Relaxed structures: Fm-3m CaO(100) on Pm-3m CsPbF3(100)

2 cells of CaO(100) on 1 of CsPbF3(100), with [010] along [010]; the film is strained by +0.2% and +0.2% in the plane and +0.2% along its normal. The learned potential PET-MAD placed the film on the substrate, for up to three pairs of terminations. DFT then relaxed up to 6 Å on each side of the interface, with the rest of the substrate held and the rest of the film rigid, and the same atoms of each slab alone.

The interface (16 Ca, 4 Cs, 12 F, 16 O and 4 Pb atoms), relaxed in r2SCAN+rVV10:
52
Lattice="4.8015 0 0 0 4.8015 0 0 0 50.4" pbc="T T F"
F 2.376 2.401 7.131
Cs 0.022 0.003 7.295
F 2.346 0.023 9.322
F 0.057 2.371 9.317
Pb 2.434 2.416 9.43
Cs 0 0 11.971
F 2.401 2.401 11.971
F 2.401 0 14.372
F 0 2.401 14.372
Pb 2.401 2.401 14.372
Cs 0 0 16.772
F 2.401 2.401 16.772
F 2.401 0 19.173
F 0 2.401 19.173
Pb 2.401 2.401 19.173
Cs 0.176 0.006 21.573
F 1.988 2.399 21.551
Pb 2.766 2.421 23.935
F 2.601 0.024 24.14
F 0.479 2.422 24.195
O 2.709 2.421 26.363
Ca 2.691 0.021 26.478
Ca 0.309 2.421 26.491
O 0.287 0.021 26.638
Ca 0.296 0.021 28.89
O 2.696 0.021 28.881
O 0.302 2.422 28.887
Ca 2.702 2.421 28.897
O 0.299 0.021 31.274
Ca 2.699 0.021 31.274
Ca 0.299 2.422 31.274
O 2.699 2.422 31.274
Ca 0.299 0.021 33.675
O 2.699 0.021 33.675
O 0.299 2.422 33.675
Ca 2.699 2.422 33.675
O 0.299 0.021 36.075
Ca 2.699 0.021 36.075
Ca 0.299 2.422 36.075
O 2.699 2.422 36.075
Ca 0.299 0.021 38.475
O 2.699 0.021 38.475
O 0.299 2.422 38.475
Ca 2.699 2.422 38.475
O 0.298 0.02 40.855
Ca 2.701 0.02 40.865
Ca 0.3 2.421 40.865
O 2.699 2.421 40.855
Ca 0.3 0.018 43.228
O 2.699 0.018 43.198
O 0.298 2.418 43.198
Ca 2.701 2.419 43.228

The strained slab of Fm-3m CaO(100) alone (16 Ca and 16 O atoms), relaxed in r2SCAN+rVV10:
32
Lattice="4.8015 0 0 0 4.8015 0 0 0 30.24" pbc="T T F"
O 0.289 0.025 6.798
Ca 2.69 0.025 6.777
Ca 0.289 2.426 6.777
O 2.69 2.426 6.798
Ca 0.289 0.026 9.134
O 2.69 0.026 9.125
O 0.289 2.426 9.125
Ca 2.69 2.426 9.134
O 0.289 0.026 11.52
Ca 2.69 0.026 11.52
Ca 0.289 2.427 11.52
O 2.69 2.427 11.52
Ca 0.289 0.026 13.92
O 2.69 0.026 13.92
O 0.289 2.427 13.92
Ca 2.69 2.427 13.92
O 0.289 0.026 16.321
Ca 2.69 0.026 16.321
Ca 0.289 2.427 16.321
O 2.69 2.427 16.321
Ca 0.289 0.026 18.721
O 2.69 0.026 18.721
O 0.289 2.427 18.721
Ca 2.69 2.427 18.721
O 0.288 0.026 21.101
Ca 2.691 0.026 21.11
Ca 0.29 2.427 21.11
O 2.689 2.426 21.101
O 2.689 0.023 23.444
O 0.289 2.424 23.444
Ca 0.29 0.024 23.473
Ca 2.691 2.425 23.473

The interface (16 Ca, 4 Cs, 12 F, 16 O and 4 Pb atoms), relaxed in r2SCAN+rVV10:
52
Lattice="4.8015 0 0 0 4.8015 0 0 0 50.4" pbc="T T F"
Pb 2.391 2.399 7.251
F 2.389 0.003 7.66
F 4.801 2.4 7.661
F 2.397 2.399 9.459
Cs 4.796 4.801 9.599
F 2.401 0 11.949
F 0 2.401 11.949
Pb 2.401 2.401 11.949
Cs 0 0 14.35
F 2.401 2.401 14.35
F 2.401 0 16.751
F 0 2.401 16.751
Pb 2.401 2.401 16.751
Cs 0 0 19.151
F 2.401 2.401 19.151
F 0.203 2.4 21.115
F 2.243 0 21.325
Pb 2.434 2.401 21.511
Cs 0.048 0.002 23.417
F 1.555 2.404 23.84
Ca 1.384 2.406 26.243
O 1.336 0.005 26.369
O 3.785 2.406 26.411
Ca 3.729 0.006 26.514
O 1.369 2.406 28.745
Ca 1.352 0.006 28.755
O 3.754 0.006 28.766
Ca 3.767 2.406 28.758
O 1.361 0.006 31.144
Ca 3.762 0.006 31.144
Ca 1.361 2.406 31.144
O 3.762 2.406 31.144
Ca 1.361 0.006 33.544
O 3.762 0.006 33.544
O 1.361 2.406 33.544
Ca 3.762 2.406 33.544
O 1.361 0.006 35.945
Ca 3.762 0.006 35.945
Ca 1.361 2.406 35.945
O 3.762 2.406 35.945
Ca 1.361 0.006 38.345
O 3.762 0.006 38.345
O 1.361 2.406 38.345
Ca 3.762 2.406 38.345
O 1.36 0.005 40.725
Ca 3.763 0.005 40.734
Ca 1.362 2.406 40.734
O 3.761 2.406 40.725
Ca 1.362 0.003 43.097
O 3.761 0.002 43.068
O 1.361 2.403 43.068
Ca 3.763 2.404 43.097
